Relaxed structures from a DFT study of Si(nPr)(OMe)3 adsorbed on 4H-SiC(0001), with one OH on each top Si atom

They can include metastable forms and reference structures, such as a clean host or a free molecule. Learned potentials proposed many of the starting structures, and made any amorphous part.

A slab (C94H60O25Si89), relaxed in r2SCAN+rVV10 with the first 66 atoms held:
268
Lattice="14.0911 0 0 -4.026 12.7843 0 0 0 35" pbc="T T F"
H 0 0 5
H 3.02 0.581 5
H 6.039 1.162 5
H 9.059 1.743 5
H 12.078 2.324 5
H 1.007 2.905 5
H 4.026 3.486 5
H 7.046 4.067 5
H 10.065 4.649 5
H -1.006 5.23 5
H 2.013 5.811 5
H 5.033 6.392 5
H 8.052 6.973 5
H 11.072 7.554 5
H 0 8.135 5
H 3.02 8.716 5
H 6.039 9.297 5
H 9.059 9.879 5
H -2.013 10.46 5
H 1.007 11.041 5
H 4.026 11.622 5
H 7.046 12.203 5
C 0 0 6.098
C 3.019 0.581 6.098
C 6.039 1.162 6.098
C 9.059 1.743 6.098
C 12.078 2.324 6.098
C 1.006 2.906 6.098
C 4.026 3.487 6.098
C 7.045 4.068 6.098
C 10.065 4.649 6.098
C -1.006 5.23 6.098
C 2.013 5.811 6.098
C 5.032 6.392 6.098
C 8.052 6.973 6.098
C 11.072 7.554 6.098
C 0 8.136 6.098
C 3.019 8.717 6.098
C 6.039 9.298 6.098
C 9.059 9.879 6.098
C -2.013 10.46 6.098
C 1.006 11.041 6.098
C 4.026 11.622 6.098
C 7.045 12.203 6.098
Si 9.394 0 6.729
Si 12.414 0.581 6.729
Si 1.342 1.162 6.729
Si 4.362 1.743 6.729
Si 7.381 2.324 6.729
Si 10.4 2.906 6.729
Si -0.671 3.487 6.729
Si 2.349 4.068 6.729
Si 5.368 4.649 6.729
Si 8.387 5.23 6.729
Si 11.407 5.811 6.729
Si 0.336 6.392 6.729
Si 3.355 6.973 6.729
Si 6.375 7.554 6.729
Si 9.394 8.136 6.729
Si -1.677 8.717 6.729
Si 1.342 9.298 6.729
Si 4.362 9.879 6.729
Si 7.381 10.46 6.729
Si 10.4 11.041 6.729
Si -0.671 11.622 6.729
Si 2.349 12.203 6.729
C 9.394 -0.001 8.617
C 12.413 0.582 8.616
C 1.343 1.161 8.616
C 4.361 1.744 8.617
C 7.382 2.325 8.618
C 10.4 2.906 8.616
C -0.67 3.486 8.616
C 2.348 4.068 8.616
C 5.369 4.649 8.618
C 8.386 5.231 8.617
C 11.408 5.81 8.616
C 0.335 6.393 8.616
C 3.356 6.973 8.617
C 6.374 7.555 8.617
C 9.394 8.134 8.617
C -1.678 8.718 8.616
C 1.343 9.297 8.617
C 4.361 9.88 8.617
C 7.381 10.459 8.617
C 10.4 11.042 8.616
C -0.67 11.621 8.617
C 2.348 12.204 8.617
Si -0.001 0.001 9.244
Si 3.021 0.58 9.245
Si 6.038 1.164 9.246
Si 9.059 1.742 9.246
Si 12.077 2.325 9.245
Si 1.008 2.904 9.244
Si 4.025 3.488 9.246
Si 7.046 4.068 9.248
Si 10.064 4.649 9.245
Si -1.006 5.229 9.244
Si 2.013 5.811 9.245
Si 5.034 6.392 9.249
Si 8.05 6.973 9.247
Si 11.072 7.553 9.244
Si -0.001 8.137 9.244
Si 3.021 8.715 9.247
Si 6.037 9.298 9.247
Si 9.059 9.877 9.244
Si -2.014 10.461 9.245
Si 1.008 11.04 9.246
Si 4.025 11.623 9.246
Si 7.046 12.202 9.245
C -0.001 0.003 11.127
C 3.023 0.578 11.128
C 6.037 1.166 11.13
C 9.062 1.74 11.129
C 12.076 2.327 11.128
C 1.01 2.901 11.127
C 4.024 3.49 11.129
C 7.048 4.066 11.133
C 10.063 4.651 11.127
C -1.004 5.226 11.126
C 2.012 5.813 11.127
C 5.036 6.39 11.133
C 8.049 6.975 11.131
C 11.075 7.551 11.126
C -0.002 8.138 11.127
C 3.024 8.713 11.131
C 6.036 9.3 11.131
C 9.063 9.875 11.126
C -2.014 10.463 11.127
C 1.011 11.038 11.129
C 4.024 11.625 11.129
C 7.049 12.2 11.127
Si 7.713 0.585 11.765
Si 10.74 1.157 11.762
Si -0.339 1.747 11.762
Si 2.689 2.32 11.763
Si 5.7 2.91 11.766
Si 8.727 3.482 11.764
Si 11.738 4.071 11.762
Si 0.675 4.642 11.76
Si 3.688 5.234 11.767
Si 6.712 5.808 11.775
Si 9.727 6.395 11.761
Si -1.338 6.968 11.761
Si 1.673 7.557 11.761
Si 4.7 8.13 11.773
Si 7.714 8.72 11.763
Si 10.741 9.292 11.761
Si -0.338 9.883 11.763
Si 2.689 10.455 11.766
Si 5.7 11.045 11.764
Si 8.728 11.617 11.76
Si -2.352 12.207 11.762
Si 0.676 12.78 11.764
C 0.676 4.63 13.649
C 9.719 6.399 13.648
C 1.663 7.56 13.647
C 8.731 11.607 13.649
C 7.702 0.589 13.658
C 10.743 1.146 13.655
C -0.35 1.75 13.654
C 2.691 2.308 13.655
C 5.689 2.915 13.658
C 8.729 3.471 13.656
C 11.728 4.075 13.654
C 3.678 5.238 13.656
C 6.713 5.799 13.673
C -1.335 6.956 13.652
C 4.702 8.123 13.671
C 7.705 8.726 13.652
C 10.745 9.281 13.651
C -0.348 9.887 13.655
C 2.69 10.446 13.658
C 5.689 11.05 13.655
C -2.362 12.211 13.655
C 0.677 12.77 13.655
Si 14.07 0.006 14.261
Si 3.023 0.559 14.263
Si 6.018 1.169 14.265
Si 9.063 1.721 14.264
Si 12.057 2.33 14.263
Si 1.01 2.883 14.261
Si 4.004 3.494 14.264
Si 7.049 4.047 14.27
Si 10.044 4.656 14.261
Si -1.003 5.206 14.26
Si 1.989 5.814 14.256
Si 5.03 6.375 14.293
Si 8.038 6.982 14.268
Si 11.076 7.53 14.261
Si -0.02 8.139 14.261
Si 3.017 8.696 14.271
Si 6.022 9.305 14.266
Si 9.065 9.858 14.255
Si -2.033 10.465 14.261
Si 1.01 11.021 14.265
Si 4.006 11.627 14.266
Si 7.051 12.18 14.258
O 2.995 0.438 15.913
O 5.892 1.161 15.915
O 9.045 1.594 15.915
O 11.932 2.324 15.913
O 0.985 2.761 15.911
O 3.88 3.493 15.915
O 7.039 3.905 15.919
O 9.917 4.65 15.912
O -1.024 5.083 15.91
O 1.84 5.809 15.904
O 4.911 6.234 15.927
O 7.969 6.983 15.91
O 11.057 7.412 15.911
O -0.154 8.137 15.911
O 2.885 8.556 15.904
O 5.928 9.308 15.912
O 9.056 9.752 15.907
O -2.162 10.46 15.912
O 0.973 10.909 15.916
O 3.881 11.617 15.917
O 7.04 12.053 15.91
O 9.914 12.779 15.911
H 3.843 0.675 16.32
H 0.201 0.801 16.321
H 9.897 1.829 16.316
H 6.25 1.967 16.319
H 1.834 2.998 16.315
H 12.288 3.131 16.317
H 7.901 4.135 16.304
H 4.221 4.314 16.306
H -0.17 5.318 16.307
H 10.249 5.469 16.313
H 2.196 6.624 16.293
H -2.181 7.645 16.308
H 8.274 7.812 16.307
H 0.216 8.942 16.308
H 9.914 9.985 16.298
H 6.311 10.113 16.297
H 1.815 11.158 16.328
H -1.8 11.265 16.315
H 7.903 12.274 16.298
H 4.234 12.425 16.323
H 5.525 6.694 16.53
H 3.589 8.866 16.495
H 7.113 5.477 18.13
H 7.925 9.669 18.071
H 3.243 6.543 18.236
O 6.097 7.24 18.285
H 1.932 7.749 18.269
H 5.653 10.657 18.257
H 7.747 12.184 18.475
O 3.802 8.525 18.564
C 2.876 7.45 18.725
C 7.095 6.348 18.783
H 8.078 6.825 18.757
C 7.606 10.093 19.027
H 9.277 11.492 19.026
Si 5.327 8.395 19.149
C 6.074 10.088 19.093
C 8.197 11.489 19.187
H 6.864 6.043 19.804
H 2.71 7.236 19.784
H 8.017 9.437 19.805
H 5.741 10.619 19.995
H 8.003 11.882 20.188
O 5.308 7.801 20.679
H 3.803 9.021 21.463
C 4.722 8.506 21.762
H 5.419 9.245 22.168
H 4.479 7.788 22.546

A slab (C94H60O25Si89), relaxed in r2SCAN+rVV10 with the first 66 atoms held:
268
Lattice="14.0911 0 0 -4.026 12.7843 0 0 0 35" pbc="T T F"
H 0 0 5
H 3.02 0.581 5
H 6.039 1.162 5
H 9.059 1.743 5
H 12.078 2.324 5
H 1.007 2.905 5
H 4.026 3.486 5
H 7.046 4.067 5
H 10.065 4.649 5
H -1.006 5.23 5
H 2.013 5.811 5
H 5.033 6.392 5
H 8.052 6.973 5
H 11.072 7.554 5
H 0 8.135 5
H 3.02 8.716 5
H 6.039 9.297 5
H 9.059 9.879 5
H -2.013 10.46 5
H 1.007 11.041 5
H 4.026 11.622 5
H 7.046 12.203 5
C 0 0 6.098
C 3.019 0.581 6.098
C 6.039 1.162 6.098
C 9.059 1.743 6.098
C 12.078 2.324 6.098
C 1.006 2.906 6.098
C 4.026 3.487 6.098
C 7.045 4.068 6.098
C 10.065 4.649 6.098
C -1.006 5.23 6.098
C 2.013 5.811 6.098
C 5.032 6.392 6.098
C 8.052 6.973 6.098
C 11.072 7.554 6.098
C 0 8.136 6.098
C 3.019 8.717 6.098
C 6.039 9.298 6.098
C 9.059 9.879 6.098
C -2.013 10.46 6.098
C 1.006 11.041 6.098
C 4.026 11.622 6.098
C 7.045 12.203 6.098
Si 9.394 0 6.729
Si 12.414 0.581 6.729
Si 1.342 1.162 6.729
Si 4.362 1.743 6.729
Si 7.381 2.324 6.729
Si 10.4 2.906 6.729
Si -0.671 3.487 6.729
Si 2.349 4.068 6.729
Si 5.368 4.649 6.729
Si 8.387 5.23 6.729
Si 11.407 5.811 6.729
Si 0.336 6.392 6.729
Si 3.355 6.973 6.729
Si 6.375 7.554 6.729
Si 9.394 8.136 6.729
Si -1.677 8.717 6.729
Si 1.342 9.298 6.729
Si 4.362 9.879 6.729
Si 7.381 10.46 6.729
Si 10.4 11.041 6.729
Si -0.671 11.622 6.729
Si 2.349 12.203 6.729
C 9.395 -0.001 8.617
C 12.413 0.582 8.616
C 1.343 1.161 8.617
C 4.361 1.744 8.617
C 7.382 2.324 8.617
C 10.4 2.907 8.617
C -0.67 3.486 8.617
C 2.348 4.069 8.617
C 5.369 4.648 8.617
C 8.387 5.231 8.617
C 11.408 5.81 8.617
C 0.335 6.393 8.617
C 3.356 6.973 8.617
C 6.374 7.555 8.617
C 9.395 8.135 8.617
C -1.678 8.717 8.617
C 1.343 9.297 8.617
C 4.361 9.88 8.617
C 7.382 10.459 8.617
C 10.4 11.041 8.616
C -0.67 11.621 8.617
C 2.348 12.204 8.617
Si -0.002 0.001 9.244
Si 3.021 0.58 9.245
Si 6.038 1.163 9.245
Si 9.059 1.742 9.245
Si 12.076 2.326 9.245
Si 1.008 2.904 9.245
Si 4.025 3.488 9.246
Si 7.046 4.067 9.246
Si 10.064 4.65 9.246
Si -1.005 5.229 9.246
Si 2.012 5.812 9.246
Si 5.033 6.391 9.246
Si 8.051 6.974 9.246
Si 11.072 7.553 9.245
Si -0.001 8.136 9.245
Si 3.02 8.715 9.246
Si 6.038 9.299 9.246
Si 9.059 9.877 9.245
Si -2.014 10.46 9.245
Si 1.007 11.04 9.245
Si 4.025 11.623 9.246
Si 7.046 12.202 9.245
C 14.088 0.002 11.126
C 3.023 0.578 11.128
C 6.037 1.165 11.129
C 9.062 1.74 11.129
C 12.075 2.328 11.127
C 1.01 2.902 11.128
C 4.024 3.49 11.129
C 7.049 4.064 11.129
C 10.063 4.652 11.129
C -1.003 5.226 11.129
C 2.011 5.814 11.129
C 5.036 6.389 11.129
C 8.05 6.976 11.129
C 11.075 7.551 11.129
C -0.002 8.138 11.129
C 3.023 8.713 11.129
C 6.037 9.301 11.129
C 9.062 9.875 11.128
C -2.015 10.462 11.128
C 1.01 11.038 11.128
C 4.024 11.625 11.129
C 7.049 12.2 11.129
Si 7.713 0.585 11.764
Si 10.74 1.157 11.763
Si -0.34 1.747 11.761
Si 2.688 2.32 11.764
Si 5.7 2.91 11.764
Si 8.727 3.482 11.764
Si 11.739 4.072 11.764
Si 0.676 4.643 11.765
Si 3.687 5.234 11.765
Si 6.714 5.806 11.765
Si 9.726 6.396 11.765
Si -1.338 6.968 11.764
Si 1.674 7.558 11.765
Si 4.701 8.13 11.765
Si 7.713 8.721 11.765
Si 10.74 9.292 11.764
Si -0.338 9.883 11.763
Si 2.688 10.455 11.764
Si 5.7 11.045 11.765
Si 8.727 11.617 11.763
Si -2.353 12.207 11.761
Si 0.675 12.779 11.764
C -0.35 1.751 13.649
C -2.364 12.21 13.65
C 7.702 0.589 13.655
C 10.743 1.146 13.655
C 2.692 2.308 13.656
C 5.69 2.914 13.654
C 8.73 3.471 13.656
C 11.729 4.076 13.657
C 0.679 4.631 13.658
C 3.676 5.238 13.656
C 6.717 5.795 13.657
C 9.716 6.4 13.657
C -1.335 6.957 13.656
C 1.663 7.562 13.656
C 4.704 8.12 13.656
C 7.703 8.725 13.656
C 10.743 9.282 13.655
C -0.348 9.887 13.654
C 2.69 10.444 13.656
C 5.689 11.049 13.657
C 8.73 11.606 13.655
C 0.678 12.768 13.656
Si 14.07 0.007 14.26
Si 3.021 0.557 14.259
Si 6.018 1.169 14.264
Si 9.062 1.721 14.264
Si 12.059 2.329 14.262
Si 1.012 2.879 14.265
Si 4.006 3.493 14.266
Si 7.049 4.045 14.265
Si 10.044 4.655 14.266
Si -1.002 5.208 14.264
Si 1.992 5.816 14.267
Si 5.036 6.37 14.266
Si 8.031 6.98 14.266
Si 11.076 7.533 14.265
Si -0.021 8.142 14.264
Si 3.023 8.694 14.265
Si 6.018 9.304 14.265
Si 9.063 9.857 14.266
Si -2.033 10.467 14.259
Si 1.01 11.019 14.266
Si 4.005 11.629 14.265
Si 7.05 12.181 14.265
O 13.945 0.008 15.911
O 2.975 0.425 15.905
O 5.898 1.166 15.914
O 9.034 1.597 15.914
O 11.929 2.322 15.912
O 0.943 2.725 15.905
O 3.887 3.484 15.912
O 7.021 3.92 15.914
O 9.919 4.646 15.915
O -1.023 5.092 15.916
O 1.86 5.806 15.915
O 5.006 6.248 15.914
O 7.906 6.969 15.915
O 11.049 7.411 15.915
O -0.149 8.132 15.914
O 2.994 8.571 15.914
O 5.891 9.293 15.914
O 9.027 9.735 15.915
O -2.152 10.455 15.906
O 0.983 10.899 15.916
O 3.876 11.619 15.914
O 7.024 12.06 15.914
H 3.803 0.683 16.337
H 0.225 0.818 16.3
H 9.879 1.843 16.323
H 6.261 1.973 16.314
H 12.3 3.121 16.319
H 7.865 4.166 16.325
H 4.234 4.29 16.325
H -0.177 5.359 16.311
H 10.275 5.45 16.324
H 5.848 6.494 16.328
H 2.23 6.602 16.329
H -2.194 7.65 16.322
H 8.268 7.77 16.326
H 3.838 8.816 16.326
H 0.214 8.932 16.325
H 9.86 9.99 16.341
H 6.258 10.09 16.326
H 1.832 11.136 16.321
H -1.788 11.252 16.324
H 7.87 12.305 16.321
H 4.237 12.42 16.325
H 1.751 2.914 16.405
H 3.985 2.054 17.989
H -2.79 12.19 18.066
H -0.034 3.611 18.214
H -2.955 9.683 18.239
H -0.525 1.914 18.344
H 4.487 0.378 18.357
C 4.411 1.397 18.752
O 1.455 2.344 18.833
C 0.076 2.704 18.808
H -1.421 11.502 18.919
H 5.419 1.743 18.989
C -2.501 11.676 18.989
C -3.226 10.337 19.07
H 9.781 10.482 19.052
H -0.306 2.89 19.817
O 3.643 1.417 19.941
H -2.98 9.818 19.999
Si 2.026 1.465 20.106
C -2.795 12.58 20.192
H -3.879 12.717 20.296
H 1.828 4.24 21.073
H -2.472 12.09 21.118
O 1.683 2.208 21.515
C 2.165 3.51 21.817
H 3.258 3.523 21.85
H 1.775 3.797 22.793

The free adsorbate (C6H16O3Si), relaxed in r2SCAN+rVV10:
26
C6H16O3Si
Si -0.7 -0.202 -0.264
C 2.948 1.914 -0.429
C 1.966 0.768 -0.223
C 0.522 1.155 -0.565
H 3.971 1.619 -0.185
H 2.936 2.254 -1.467
H 2.686 2.768 0.199
H 2.268 -0.084 -0.839
H 2.02 0.422 0.815
H 0.223 2.036 0.016
H 0.454 1.46 -1.615
C -0.908 0.246 2.369
O -0.699 -0.672 1.31
H -0.064 0.938 2.466
H -1.002 -0.317 3.297
H -1.821 0.831 2.219
C -3.326 -0.426 -0.72
O -2.153 0.376 -0.722
H -4.168 0.207 -0.999
H -3.239 -1.243 -1.44
H -3.516 -0.85 0.271
C 0.353 -2.683 -0.674
O -0.4 -1.562 -1.108
H 1.418 -2.53 -0.868
H 0.21 -2.869 0.392
H 0.02 -3.555 -1.237
